Relaxed surfaces of Cs2AuH2 (P4/mnc)

Miller indices refer to the conventional cell with roughly a = 9.9 Å, c = 18.9 Å. A slab's termination, or an adsorbate's site, needn't be the most stable one. Unless it was free, the lattice is the bulk crystal's, which may come from another functional.

A (001) slab (10 Au, 20 Cs and 20 H atoms, net moment 0.9 μB), relaxed in r2SCAN+rVV10:
50
Lattice="9.8542 0 0 0 9.8542 0 0 0 30.2224" pbc="T T F"
Cs 6.895 0.986 8.338
Cs 0.986 2.959 8.338
Cs 8.868 6.895 8.338
Cs 2.959 8.868 8.338
Cs 4.927 4.927 8.35
H 0 0 8.718
H 3.94 1.969 8.732
H 7.885 3.94 8.732
H 1.969 5.915 8.732
H 5.915 7.885 8.732
Au 0 0 10.367
Au 3.941 1.973 10.382
Au 7.881 3.941 10.382
Au 1.973 5.913 10.382
Au 5.913 7.881 10.382
H 0 0 12.006
H 3.943 1.977 12.021
H 7.878 3.943 12.021
H 1.977 5.911 12.021
H 5.911 7.878 12.021
Cs 6.9 0.978 12.593
Cs 0.978 2.954 12.593
Cs 4.927 4.927 12.628
Cs 8.876 6.9 12.593
Cs 2.954 8.876 12.593
Cs 0 0 17.594
Cs 5.905 1.973 17.629
Cs 1.973 3.949 17.629
Cs 7.882 5.905 17.629
Cs 3.949 7.882 17.629
H 2.95 0.984 18.202
H 8.87 2.95 18.202
H 4.927 4.927 18.216
H 0.984 6.904 18.202
H 6.904 8.87 18.202
Au 2.954 0.986 19.841
Au 8.868 2.954 19.841
Au 0.986 6.9 19.841
Au 6.9 8.868 19.841
Au 4.927 4.927 19.855
H 2.958 0.987 21.491
H 8.867 2.958 21.491
H 4.927 4.927 21.505
H 0.987 6.897 21.491
H 6.897 8.867 21.491
Cs 0 0 21.872
Cs 5.913 1.968 21.885
Cs 1.968 3.941 21.885
Cs 7.886 5.913 21.885
Cs 3.941 7.886 21.885

A (101) slab (20 Au, 40 Cs and 40 H atoms, net moment 2.1 μB), relaxed in r2SCAN+rVV10:
100
Lattice="9.8542 0 0 0 21.3325 0 0 0 33.6292" pbc="T T F"
Cs 3.517 5.365 8.643
H 6.384 6.087 8.571
Cs 1.41 16.032 8.643
H 8.397 16.754 8.571
Cs 9.155 9.436 8.664
Cs 5.626 20.102 8.664
Au 6.406 7.451 9.481
Au 8.376 18.117 9.481
H 0.862 5.474 10.095
H 4.065 16.14 10.095
H 6.493 8.887 10.268
H 8.288 19.553 10.268
Cs 7.917 4.379 10.505
Cs 6.864 15.045 10.505
Au 0.847 6.941 10.832
Cs 3.667 9.617 10.772
Au 4.08 17.607 10.832
Cs 1.26 20.283 10.772
H 4.912 4.705 11.399
H 0.015 15.372 11.399
H 0.818 8.425 11.529
H 4.109 19.091 11.529
Au 4.915 6.166 12.161
Au 0.012 16.833 12.161
Cs 2.036 3.819 12.468
Cs 2.891 14.485 12.468
Cs 7.856 8.545 12.814
Cs 6.925 19.211 12.814
H 4.886 7.596 12.975
H 0.041 18.262 12.975
H 8.879 3.742 13.419
H 5.902 14.409 13.419
Cs 5.884 2.881 13.996
Cs 8.898 13.548 13.996
Au 8.896 5.186 14.202
Au 5.886 15.852 14.202
Cs 2.019 7.579 14.324
Cs 2.908 18.246 14.324
H 8.91 6.622 14.999
H 5.871 17.288 14.999
H 2.997 2.804 15.302
H 1.93 13.47 15.302
Cs 0.006 1.891 15.801
Cs 4.922 12.558 15.801
Au 2.983 4.274 16.035
Cs 5.869 6.668 15.979
Au 1.945 14.941 16.035
Cs 8.912 17.334 15.979
H 2.966 5.749 16.76
H 1.961 16.415 16.76
H 6.888 1.928 16.869
H 7.893 12.594 16.869
Au 6.872 3.402 17.594
Au 7.91 14.069 17.594
Cs 3.985 1.008 17.651
Cs 0.942 11.675 17.651
Cs 9.849 5.785 17.828
Cs 4.933 16.452 17.828
H 6.857 4.873 18.327
H 7.924 15.539 18.327
H 0.944 1.055 18.63
H 3.983 11.721 18.63
Cs 7.835 0.097 19.306
Cs 6.946 10.764 19.306
Au 0.959 2.491 19.427
Au 3.969 13.157 19.427
Cs 3.97 4.795 19.634
Cs 0.957 15.462 19.634
H 0.975 3.934 20.211
H 3.952 14.601 20.211
H 4.969 0.081 20.654
H 9.813 10.747 20.654
Cs 2.929 9.798 20.815
Cs 1.998 20.464 20.815
Cs 7.819 3.858 21.161
Cs 6.963 14.524 21.161
Au 4.939 1.51 21.468
Au 9.843 12.177 21.468
H 5.746 9.918 22.1
H 9.036 20.585 22.1
H 4.942 2.971 22.23
H 9.839 13.638 22.23
Au 9.007 0.736 22.797
Au 5.774 11.402 22.797
Cs 8.594 8.726 22.857
Cs 6.188 19.392 22.857
Cs 1.937 3.298 23.125
Cs 2.99 13.964 23.125
H 1.566 9.456 23.361
H 3.361 20.122 23.361
H 8.992 2.203 23.534
H 5.789 12.869 23.534
Au 3.449 0.226 24.148
Au 1.478 10.892 24.148
Cs 6.337 2.311 24.986
Cs 4.228 8.907 24.965
Cs 8.444 12.978 24.986
Cs 0.699 19.573 24.965
H 3.47 1.589 25.058
H 1.457 12.256 25.058

A (100) slab (20 Au, 40 Cs and 40 H atoms, net moment 7.9 μB), relaxed in r2SCAN+rVV10:
100
Lattice="9.8542 0 0 0 18.9202 0 0 0 37.0602" pbc="T T F"
H 8.161 7.821 8.192
Au 8.131 9.46 8.247
H 8.161 11.099 8.192
Cs 5.38 7.097 8.754
Cs 5.38 11.824 8.754
H 2.902 7.822 10.278
Au 2.917 9.46 10.316
H 2.902 11.099 10.278
Cs 7.443 2.269 10.563
Cs 9.808 7.234 10.624
Cs 9.808 11.687 10.624
Cs 7.443 16.651 10.563
H 6.8 7.814 11.506
Au 6.795 9.46 11.485
H 6.8 11.106 11.506
Au 0.102 0 12.127
H 0.114 1.639 12.077
H 0.114 17.282 12.077
Cs 3.071 2.211 12.323
Cs 3.071 16.709 12.323
Cs 4.088 7.238 12.966
Cs 4.088 11.682 12.966
Au 6.104 0 13.378
H 6.093 1.643 13.385
H 6.093 17.277 13.385
H 1.087 7.816 13.545
Au 1.102 9.46 13.535
H 1.087 11.104 13.545
Cs 7.965 7.365 14.583
Cs 7.965 11.555 14.583
Cs 8.857 2.29 14.742
Cs 8.857 16.63 14.742
Au 1.977 0 15.252
H 1.994 1.644 15.267
H 1.994 17.276 15.267
H 5.038 7.818 15.836
Au 5.035 9.46 15.84
H 5.038 11.102 15.836
Cs 4.94 2.107 16.376
Cs 4.94 16.813 16.376
Cs 1.972 7.281 16.604
Cs 1.972 11.639 16.604
Au 7.896 0 17.595
H 7.893 1.642 17.596
H 8.919 7.817 17.628
Au 8.917 9.46 17.627
H 8.919 11.103 17.628
H 7.893 17.278 17.596
Cs 1.1 2.18 18.364
Cs 1.1 16.741 18.364
Cs 6.027 7.281 18.696
Cs 6.027 11.64 18.696
Au 3.99 0 19.433
H 3.992 1.643 19.432
H 3.992 17.277 19.432
H 2.966 7.818 19.464
Au 2.969 9.46 19.465
H 2.966 11.102 19.464
Cs 6.9 2.179 20.456
Cs 6.9 16.741 20.456
Cs 0.012 7.353 20.684
Cs 0.012 11.567 20.684
Au 0.108 0 21.22
H 0.111 1.642 21.224
H 0.111 17.278 21.224
H 6.921 7.816 21.793
Au 6.904 9.46 21.808
H 6.921 11.104 21.793
Cs 3.929 7.17 22.318
Cs 3.929 11.75 22.318
Cs 3.038 2.095 22.478
Cs 3.038 16.825 22.478
Au 6.029 0 23.526
H 6.014 1.644 23.515
H 6.014 17.276 23.515
H 1.166 7.817 23.676
Au 1.177 9.46 23.682
H 1.166 11.103 23.676
Cs 9.016 2.222 24.094
Cs 9.016 16.698 24.094
Cs 7.998 7.249 24.737
Cs 7.998 11.672 24.737
Au 5.029 9.46 24.933
H 5.041 7.822 24.983
H 5.041 11.099 24.983
Au 1.868 0 25.575
H 1.873 1.646 25.554
H 1.873 17.274 25.554
Cs 4.881 2.227 26.436
Cs 4.881 16.694 26.436
Cs 2.516 7.191 26.498
Cs 2.516 11.729 26.498
Au 7.844 0 26.744
H 7.829 1.639 26.782
H 7.829 17.282 26.782
Cs 0.453 2.364 28.306
Cs 0.453 16.557 28.306
Au 3.204 0 28.813
H 3.234 1.639 28.868
H 3.234 17.281 28.868

A (112) slab (20 Au, 40 Cs and 40 H atoms, net moment 6.1 μB), relaxed in r2SCAN+rVV10 with the first 62 atoms held:
100
Lattice="13.9359 0 0 0 23.4986 0 0 0 31.7853" pbc="T T F"
Au 5.579 1.835 12.522
Au 8.357 13.584 12.522
Cs 2.781 4.4 12.694
H 12.547 11.429 12.678
Cs 11.154 16.149 12.694
H 1.389 23.178 12.678
H 5.579 3.157 13.497
Cs 9.749 10.186 13.481
H 8.357 14.906 13.497
Cs 4.186 21.936 13.481
Au 1.389 1.002 13.653
Au 12.547 12.751 13.653
Cs 12.537 3.58 13.807
H 2.782 10.603 13.8
Cs 1.399 15.329 13.807
H 11.154 22.352 13.8
H 1.389 2.325 14.626
Cs 0 9.337 14.593
H 12.547 14.074 14.626
Cs 0 21.086 14.593
Au 11.154 0.176 14.775
Au 2.782 11.925 14.775
Cs 8.367 2.747 14.938
H 6.968 9.779 14.919
Cs 5.569 14.496 14.938
H 6.968 21.528 14.919
H 11.154 1.498 15.748
Cs 4.186 8.527 15.734
H 2.782 13.248 15.748
Cs 9.749 20.276 15.734
Au 6.968 11.101 15.893
Au 6.968 22.851 15.893
H 11.154 8.955 16.037
H 2.782 20.705 16.037
Cs 4.186 1.927 16.051
Cs 9.749 13.676 16.051
Cs 8.367 7.707 16.847
Cs 5.569 19.456 16.847
H 6.968 0.675 16.867
H 6.968 12.424 16.867
Au 11.154 10.278 17.011
Au 2.782 22.027 17.011
Cs 0 1.116 17.192
H 1.389 8.129 17.159
Cs 0 12.866 17.192
H 12.547 19.878 17.159
Cs 12.537 6.874 17.978
H 11.154 11.6 17.985
Cs 1.399 18.623 17.978
H 2.782 23.349 17.985
Au 1.389 9.452 18.132
Au 12.547 21.201 18.132
Cs 9.749 0.267 18.304
H 5.579 7.297 18.289
Cs 4.186 12.017 18.304
H 8.357 19.046 18.289
Cs 2.781 6.054 19.091
H 1.389 10.774 19.107
Cs 11.154 17.803 19.091
H 12.547 22.523 19.107
Au 5.579 8.619 19.263
Au 8.357 20.368 19.263
H 4.607 2.712 8.388
Cs 7.355 1.817 8.974
H 13.912 1.81 9.387
Au 4.633 3.962 9.463
Cs 10.865 12.589 9.987
Cs 2.809 1.011 10.1
Au 0.035 3.095 10.418
H 4.622 5.255 10.459
H 9.81 1.062 10.559
Cs 1.331 11.722 11.199
Cs 12.529 23.458 11.253
H 0.084 4.42 11.373
H 5.613 0.524 11.511
Au 9.778 2.39 11.536
H 8.325 12.268 11.531
Cs 7.325 5.438 11.66
Cs 5.633 11.01 12.35
H 9.769 3.738 12.457
Cs 8.333 22.741 12.513
H 9.769 6.716 19.329
Cs 8.333 11.211 19.272
Cs 5.633 22.942 19.435
Cs 7.325 5.015 20.125
Au 9.778 8.063 20.249
H 5.613 9.929 20.274
H 8.325 21.684 20.254
H 0.084 6.034 20.412
Cs 12.529 10.495 20.532
Cs 1.331 22.23 20.587
H 9.81 9.392 21.226
H 4.622 5.198 21.326
Au 0.035 7.358 21.368
Cs 2.809 9.442 21.685
Cs 10.865 21.363 21.798
Au 4.633 6.492 22.322
H 13.912 8.643 22.398
Cs 7.355 8.636 22.811
H 4.607 7.742 23.397
